Relaxed structures from a DFT study of these cases:
- SiH3Cl adsorbed on bare Ge(100), with buckled dimers (p(2×2))
- the reaction SiH3Cl → SiH3* + Cl* on bare Ge(100), with buckled dimers (p(2×2))

They can include metastable forms and reference structures, such as a clean host or a free molecule. Learned potentials proposed many of the starting structures, and made any amorphous part.

A slab (ClGe56H19Si), relaxed in r2SCAN+rVV10 with the first 32 atoms held:
77
Lattice="11.3135 0 0 0 11.3135 0 0 0 27.5" pbc="T T F"
H 3.683 0.842 6.007
H 9.322 0.855 6
H 4.815 1.974 6.007
H 10.459 1.992 6
H 0.855 3.665 6
H 6.498 3.683 6.007
H 1.992 4.802 6
H 7.63 4.815 6.007
H 3.665 6.511 6
H 9.34 6.498 6.007
H 4.802 7.648 6
H 10.472 7.63 6.007
H 0.842 9.34 6.007
H 6.511 9.322 6
H 1.974 10.472 6.007
H 7.648 10.459 6
Ge 2.828 0 6.938
Ge 8.485 0 6.938
Ge 0 2.828 6.938
Ge 5.657 2.828 6.938
Ge 2.828 5.657 6.938
Ge 8.485 5.657 6.938
Ge 0 8.485 6.938
Ge 5.657 8.485 6.938
Ge 1.414 1.414 8.352
Ge 7.071 1.414 8.352
Ge 4.243 4.243 8.352
Ge 9.899 4.243 8.352
Ge 1.414 7.071 8.352
Ge 7.071 7.071 8.352
Ge 4.243 9.899 8.352
Ge 9.899 9.899 8.352
Ge 11.311 0.002 9.766
Ge 8.532 2.781 9.755
Ge 2.79 2.87 9.759
Ge 0.005 5.644 9.756
Ge 5.639 5.675 9.757
Ge 2.867 8.446 9.761
Ge 8.443 8.524 9.76
Ge 5.67 11.308 9.756
Ge 4.215 1.421 11.083
Ge 7.088 4.225 11.058
Ge 9.892 7.098 11.084
Ge 1.441 9.873 11.101
Ge 9.92 1.393 11.262
Ge 1.393 4.264 11.253
Ge 4.256 7.058 11.264
Ge 7.049 9.921 11.253
Ge 5.663 2.836 12.443
Ge 8.476 5.65 12.444
Ge 2.815 0.026 12.484
Ge 11.287 8.499 12.483
Ge 0.037 2.799 12.712
Ge 2.796 5.681 12.716
Ge 5.632 8.518 12.717
Ge 8.514 11.277 12.712
Ge 7.032 1.466 14.001
Ge 4.16 4.073 14.022
Ge 9.847 4.281 14.001
Ge 7.24 7.153 14.023
Ge 1.545 1.385 14.066
Ge 1.459 7.27 14.083
Ge 9.929 9.768 14.065
Ge 4.042 9.855 14.084
Ge 6.21 5.103 14.807
Ge 4.879 0.687 14.857
Ge 10.626 6.434 14.855
Ge 0.565 10.748 15.21
Ge 7.953 3.359 15.264
Ge 3.218 2.405 15.662
Ge 8.91 8.095 15.662
Ge 2.364 8.949 15.748
Cl 11.1 0.212 17.139
Si 8.297 3.018 17.604
H 7.988 1.61 17.944
H 9.7 3.35 17.946
H 7.378 3.922 18.34

A slab (ClGe56H19Si), relaxed in r2SCAN+rVV10 with the first 32 atoms held:
77
Lattice="11.3135 0 0 0 11.3135 0 0 0 27.5" pbc="T T F"
H 3.683 0.842 6.007
H 9.322 0.855 6
H 4.815 1.974 6.007
H 10.459 1.992 6
H 0.855 3.665 6
H 6.498 3.683 6.007
H 1.992 4.802 6
H 7.63 4.815 6.007
H 3.665 6.511 6
H 9.34 6.498 6.007
H 4.802 7.648 6
H 10.472 7.63 6.007
H 0.842 9.34 6.007
H 6.511 9.322 6
H 1.974 10.472 6.007
H 7.648 10.459 6
Ge 2.828 0 6.938
Ge 8.485 0 6.938
Ge 0 2.828 6.938
Ge 5.657 2.828 6.938
Ge 2.828 5.657 6.938
Ge 8.485 5.657 6.938
Ge 0 8.485 6.938
Ge 5.657 8.485 6.938
Ge 1.414 1.414 8.352
Ge 7.071 1.414 8.352
Ge 4.243 4.243 8.352
Ge 9.899 4.243 8.352
Ge 1.414 7.071 8.352
Ge 7.071 7.071 8.352
Ge 4.243 9.899 8.352
Ge 9.899 9.899 8.352
Ge 11.295 0.018 9.756
Ge 8.523 2.791 9.761
Ge 2.787 2.868 9.758
Ge 0.013 5.653 9.757
Ge 5.654 5.66 9.769
Ge 2.875 8.438 9.756
Ge 8.445 8.527 9.758
Ge 5.661 11.301 9.757
Ge 4.234 1.444 11.082
Ge 7.096 4.216 11.105
Ge 9.869 7.078 11.082
Ge 1.432 9.881 11.06
Ge 9.913 1.401 11.262
Ge 1.398 4.268 11.251
Ge 4.263 7.051 11.266
Ge 7.045 9.916 11.251
Ge 0.002 8.494 12.442
Ge 2.818 11.311 12.443
Ge 5.625 2.844 12.487
Ge 8.467 5.687 12.487
Ge 8.449 0.019 12.707
Ge 11.295 2.865 12.707
Ge 2.86 5.621 12.72
Ge 5.692 8.454 12.72
Ge 1.584 1.506 14.02
Ge 1.369 7.123 14.002
Ge 9.809 9.731 14.019
Ge 4.191 9.946 14.002
Ge 7.117 1.607 14.074
Ge 4.276 4.115 14.081
Ge 9.707 4.198 14.072
Ge 7.199 7.038 14.081
Ge 0.542 10.773 14.79
Ge 4.972 0.783 14.86
Ge 10.532 6.343 14.859
Ge 6.25 5.063 15.22
Ge 2.281 9.034 15.249
Ge 3.25 2.439 15.671
Ge 8.043 3.271 15.729
Ge 8.876 8.065 15.67
Cl 5.577 5.734 17.221
Si 2.537 8.783 17.599
H 3.57 7.769 17.905
H 1.223 8.376 18.158
H 2.924 10.106 18.153

A slab (ClGe56H19Si), relaxed in r2SCAN+rVV10 with the first 32 atoms held:
77
Lattice="11.3135 0 0 0 11.3135 0 0 0 27.5" pbc="T T F"
H 3.683 0.842 6.007
H 9.322 0.855 6
H 4.815 1.974 6.007
H 10.459 1.992 6
H 0.855 3.665 6
H 6.498 3.683 6.007
H 1.992 4.802 6
H 7.63 4.815 6.007
H 3.665 6.511 6
H 9.34 6.498 6.007
H 4.802 7.648 6
H 10.472 7.63 6.007
H 0.842 9.34 6.007
H 6.511 9.322 6
H 1.974 10.472 6.007
H 7.648 10.459 6
Ge 2.828 0 6.938
Ge 8.485 0 6.938
Ge 0 2.828 6.938
Ge 5.657 2.828 6.938
Ge 2.828 5.657 6.938
Ge 8.485 5.657 6.938
Ge 0 8.485 6.938
Ge 5.657 8.485 6.938
Ge 1.414 1.414 8.352
Ge 7.071 1.414 8.352
Ge 4.243 4.243 8.352
Ge 9.899 4.243 8.352
Ge 1.414 7.071 8.352
Ge 7.071 7.071 8.352
Ge 4.243 9.899 8.352
Ge 9.899 9.899 8.352
Ge 11.304 0.009 9.759
Ge 8.53 2.782 9.758
Ge 2.783 2.875 9.76
Ge 0.01 5.65 9.758
Ge 5.649 5.664 9.76
Ge 2.873 8.439 9.758
Ge 8.439 8.532 9.76
Ge 5.664 11.306 9.759
Ge 4.223 1.439 11.08
Ge 7.096 4.218 11.078
Ge 9.88 7.095 11.076
Ge 1.438 9.877 11.076
Ge 9.92 1.392 11.263
Ge 1.388 4.264 11.263
Ge 4.262 7.048 11.261
Ge 7.047 9.924 11.263
Ge 2.828 0 12.461
Ge 5.653 2.833 12.466
Ge 8.486 5.664 12.455
Ge 11.31 8.494 12.465
Ge 8.478 0.009 12.724
Ge 11.303 2.835 12.722
Ge 2.822 5.659 12.72
Ge 5.654 8.485 12.715
Ge 1.556 1.438 14.049
Ge 4.205 4.082 14.041
Ge 7.223 7.088 14.025
Ge 7.106 1.585 14.067
Ge 9.731 4.215 14.061
Ge 1.439 7.229 14.055
Ge 9.853 9.745 14.062
Ge 4.092 9.871 14.052
Ge 4.967 0.697 14.827
Ge 10.606 6.358 14.829
Ge 0.681 10.615 14.843
Ge 6.309 4.992 14.906
Ge 3.271 2.372 15.647
Ge 8.04 3.279 15.703
Ge 8.904 8.032 15.658
Ge 2.385 8.933 15.656
H 2.78 5.627 16.521
Cl 5.498 6.151 17.388
Si 3.501 5.708 17.808
H 3.49 4.424 18.532
H 3.004 6.816 18.646

A slab (ClGe56H19Si), relaxed in r2SCAN+rVV10 with the first 32 atoms held:
77
Lattice="11.3135 0 0 0 11.3135 0 0 0 27.5" pbc="T T F"
H 3.683 0.842 6.007
H 9.322 0.855 6
H 4.815 1.974 6.007
H 10.459 1.992 6
H 0.855 3.665 6
H 6.498 3.683 6.007
H 1.992 4.802 6
H 7.63 4.815 6.007
H 3.665 6.511 6
H 9.34 6.498 6.007
H 4.802 7.648 6
H 10.472 7.63 6.007
H 0.842 9.34 6.007
H 6.511 9.322 6
H 1.974 10.472 6.007
H 7.648 10.459 6
Ge 2.828 0 6.938
Ge 8.485 0 6.938
Ge 0 2.828 6.938
Ge 5.657 2.828 6.938
Ge 2.828 5.657 6.938
Ge 8.485 5.657 6.938
Ge 0 8.485 6.938
Ge 5.657 8.485 6.938
Ge 1.414 1.414 8.352
Ge 7.071 1.414 8.352
Ge 4.243 4.243 8.352
Ge 9.899 4.243 8.352
Ge 1.414 7.071 8.352
Ge 7.071 7.071 8.352
Ge 4.243 9.899 8.352
Ge 9.899 9.899 8.352
Ge 11.305 0.007 9.76
Ge 8.529 2.783 9.758
Ge 2.783 2.876 9.76
Ge 0.01 5.65 9.758
Ge 5.649 5.664 9.76
Ge 2.873 8.438 9.758
Ge 8.44 8.531 9.76
Ge 5.664 11.306 9.758
Ge 4.219 1.437 11.078
Ge 7.091 4.215 11.079
Ge 9.88 7.093 11.077
Ge 1.435 9.871 11.079
Ge 9.921 1.394 11.261
Ge 1.392 4.269 11.264
Ge 4.263 7.047 11.262
Ge 7.048 9.926 11.261
Ge 2.823 -0.001 12.459
Ge 5.645 2.831 12.468
Ge 8.485 5.66 12.453
Ge 11.311 8.484 12.474
Ge 8.479 0.01 12.721
Ge 11.304 2.84 12.717
Ge 2.825 5.662 12.727
Ge 5.652 8.489 12.712
Ge 1.559 1.451 14.044
Ge 4.209 4.084 14.05
Ge 7.236 7.106 14.022
Ge 7.105 1.584 14.063
Ge 9.739 4.225 14.057
Ge 1.45 7.231 14.074
Ge 9.86 9.754 14.059
Ge 4.091 9.875 14.051
Ge 4.966 0.7 14.825
Ge 10.619 6.362 14.839
Ge 0.687 10.631 14.833
Ge 6.33 4.998 14.888
Ge 3.266 2.374 15.654
Ge 8.05 3.28 15.69
Ge 8.914 8.042 15.658
Ge 2.383 8.952 15.668
H 5.763 5.85 16.687
Cl 3.042 5.692 17.607
H 5.238 3.812 17.912
Si 5.019 5.268 17.873
H 5.522 5.953 19.081

A slab (ClGe56H19Si), relaxed in r2SCAN+rVV10 with the first 32 atoms held:
77
Lattice="11.3135 0 0 0 11.3135 0 0 0 27.5" pbc="T T F"
H 3.683 0.842 6.007
H 9.322 0.855 6
H 4.815 1.974 6.007
H 10.459 1.992 6
H 0.855 3.665 6
H 6.498 3.683 6.007
H 1.992 4.802 6
H 7.63 4.815 6.007
H 3.665 6.511 6
H 9.34 6.498 6.007
H 4.802 7.648 6
H 10.472 7.63 6.007
H 0.842 9.34 6.007
H 6.511 9.322 6
H 1.974 10.472 6.007
H 7.648 10.459 6
Ge 2.828 0 6.938
Ge 8.485 0 6.938
Ge 0 2.828 6.938
Ge 5.657 2.828 6.938
Ge 2.828 5.657 6.938
Ge 8.485 5.657 6.938
Ge 0 8.485 6.938
Ge 5.657 8.485 6.938
Ge 1.414 1.414 8.352
Ge 7.071 1.414 8.352
Ge 4.243 4.243 8.352
Ge 9.899 4.243 8.352
Ge 1.414 7.071 8.352
Ge 7.071 7.071 8.352
Ge 4.243 9.899 8.352
Ge 9.899 9.899 8.352
Ge 11.306 0.009 9.757
Ge 8.531 2.784 9.759
Ge 2.783 2.873 9.758
Ge 0.008 5.648 9.76
Ge 5.646 5.665 9.758
Ge 2.874 8.44 9.76
Ge 8.44 8.529 9.758
Ge 5.665 11.305 9.761
Ge 4.217 1.436 11.08
Ge 7.089 4.22 11.075
Ge 9.876 7.094 11.078
Ge 1.437 9.879 11.076
Ge 9.924 1.392 11.261
Ge 1.394 4.263 11.262
Ge 4.266 7.048 11.263
Ge 7.049 9.919 11.261
Ge 5.659 2.824 12.464
Ge 8.486 5.646 12.457
Ge 0.012 8.481 12.456
Ge 2.83 11.311 12.469
Ge 0.004 2.826 12.72
Ge 2.832 5.654 12.72
Ge 5.663 8.48 12.722
Ge 8.492 11.307 12.715
Ge 9.741 4.215 14.033
Ge 1.443 7.23 14.037
Ge 9.882 9.743 14.046
Ge 1.571 1.446 14.063
Ge 7.106 1.557 14.052
Ge 4.22 4.091 14.058
Ge 7.236 7.099 14.056
Ge 4.092 9.861 14.061
Ge 4.966 0.689 14.841
Ge 6.364 4.958 14.837
Ge 0.705 10.614 14.836
Ge 10.648 6.322 14.899
Ge 3.279 2.386 15.667
Ge 8.056 3.261 15.653
Ge 8.932 8.057 15.667
Ge 2.384 8.914 15.664
Cl 0.184 5.429 17.402
H 8.637 5.604 17.848
Si 9.861 5.846 18.632
H 9.984 7.247 19.072
H 9.983 4.906 19.765

A slab (ClGe56H19Si), relaxed in r2SCAN+rVV10 with the first 32 atoms held:
77
Lattice="11.3135 0 0 0 11.3135 0 0 0 27.5" pbc="T T F"
H 3.683 0.842 6.007
H 9.322 0.855 6
H 4.815 1.974 6.007
H 10.459 1.992 6
H 0.855 3.665 6
H 6.498 3.683 6.007
H 1.992 4.802 6
H 7.63 4.815 6.007
H 3.665 6.511 6
H 9.34 6.498 6.007
H 4.802 7.648 6
H 10.472 7.63 6.007
H 0.842 9.34 6.007
H 6.511 9.322 6
H 1.974 10.472 6.007
H 7.648 10.459 6
Ge 2.828 0 6.938
Ge 8.485 0 6.938
Ge 0 2.828 6.938
Ge 5.657 2.828 6.938
Ge 2.828 5.657 6.938
Ge 8.485 5.657 6.938
Ge 0 8.485 6.938
Ge 5.657 8.485 6.938
Ge 1.414 1.414 8.352
Ge 7.071 1.414 8.352
Ge 4.243 4.243 8.352
Ge 9.899 4.243 8.352
Ge 1.414 7.071 8.352
Ge 7.071 7.071 8.352
Ge 4.243 9.899 8.352
Ge 9.899 9.899 8.352
Ge 11.301 0.008 9.756
Ge 8.526 2.787 9.756
Ge 2.792 2.865 9.759
Ge 0.004 5.652 9.764
Ge 5.649 5.669 9.756
Ge 2.87 8.444 9.756
Ge 8.44 8.53 9.764
Ge 5.671 11.299 9.761
Ge 4.228 1.428 11.082
Ge 7.09 4.225 11.075
Ge 9.873 7.096 11.094
Ge 1.431 9.88 11.075
Ge 9.91 1.386 11.254
Ge 1.398 4.259 11.252
Ge 4.27 7.06 11.254
Ge 7.052 9.918 11.275
Ge 5.695 2.803 12.447
Ge 2.853 11.275 12.447
Ge 8.484 5.646 12.478
Ge 0.01 8.485 12.477
Ge 8.485 0.009 12.735
Ge 11.298 2.835 12.698
Ge 2.822 5.672 12.698
Ge 5.648 8.486 12.735
Ge 1.499 1.365 13.986
Ge 4.295 4.159 13.986
Ge 7.086 1.575 14.054
Ge 9.75 4.202 14.072
Ge 7.23 7.109 14.071
Ge 1.454 7.22 14.072
Ge 9.864 9.742 14.069
Ge 4.082 9.885 14.054
Ge 10.625 6.345 14.842
Ge 6.424 4.956 14.874
Ge 0.703 10.549 14.873
Ge 5.158 0.499 15.15
Ge 3.389 2.269 15.265
Ge 8.071 3.223 15.694
Ge 8.936 8.037 15.681
Ge 2.433 8.9 15.694
Cl 5.595 0.062 17.263
H 1.736 3.932 17.394
Si 2.78 2.876 17.476
H 2.231 1.696 18.188
H 3.963 3.41 18.195

A slab (ClGe56H19Si), relaxed in r2SCAN+rVV10 with the first 32 atoms held:
77
Lattice="11.3135 0 0 0 11.3135 0 0 0 27.5" pbc="T T F"
H 3.683 0.842 6.007
H 9.322 0.855 6
H 4.815 1.974 6.007
H 10.459 1.992 6
H 0.855 3.665 6
H 6.498 3.683 6.007
H 1.992 4.802 6
H 7.63 4.815 6.007
H 3.665 6.511 6
H 9.34 6.498 6.007
H 4.802 7.649 6
H 10.472 7.63 6.007
H 0.842 9.34 6.007
H 6.511 9.322 6
H 1.974 10.472 6.007
H 7.649 10.459 6
Ge 2.828 0 6.938
Ge 8.485 0 6.938
Ge 0 2.828 6.938
Ge 5.657 2.828 6.938
Ge 2.828 5.657 6.938
Ge 8.485 5.657 6.938
Ge 0 8.485 6.938
Ge 5.657 8.485 6.938
Ge 1.414 1.414 8.352
Ge 7.071 1.414 8.352
Ge 4.243 4.243 8.352
Ge 9.899 4.243 8.352
Ge 1.414 7.071 8.352
Ge 7.071 7.071 8.352
Ge 4.243 9.899 8.352
Ge 9.899 9.899 8.352
Ge 11.306 0.009 9.759
Ge 8.53 2.784 9.761
Ge 2.783 2.873 9.759
Ge 0.007 5.65 9.76
Ge 5.648 5.665 9.76
Ge 2.872 8.441 9.761
Ge 8.44 8.53 9.759
Ge 5.666 11.306 9.76
Ge 4.221 1.437 11.078
Ge 7.094 4.223 11.08
Ge 9.878 7.099 11.079
Ge 1.436 9.88 11.08
Ge 9.921 1.389 11.263
Ge 1.391 4.263 11.261
Ge 4.266 7.049 11.264
Ge 7.048 9.92 11.263
Ge 5.658 2.827 12.465
Ge 8.49 5.656 12.461
Ge 0.007 8.487 12.464
Ge 2.834 11.312 12.464
Ge 0.003 2.823 12.72
Ge 2.826 5.656 12.717
Ge 5.663 8.481 12.723
Ge 8.491 11.304 12.722
Ge 9.74 4.214 14.037
Ge 1.435 7.225 14.037
Ge 1.567 1.434 14.055
Ge 7.102 1.559 14.054
Ge 4.208 4.09 14.054
Ge 7.236 7.101 14.06
Ge 9.867 9.731 14.067
Ge 4.089 9.861 14.058
Ge 4.963 0.688 14.843
Ge 6.348 4.964 14.825
Ge 0.696 10.604 14.831
Ge 10.648 6.314 14.912
Ge 8.035 3.278 15.647
Ge 3.273 2.383 15.657
Ge 8.924 8.037 15.7
Ge 2.379 8.914 15.658
H 11.266 2.783 16.485
Cl 0.359 5.49 17.434
Si 0.041 3.457 17.795
H 1.205 2.997 18.578
H 10.1 3.347 18.562
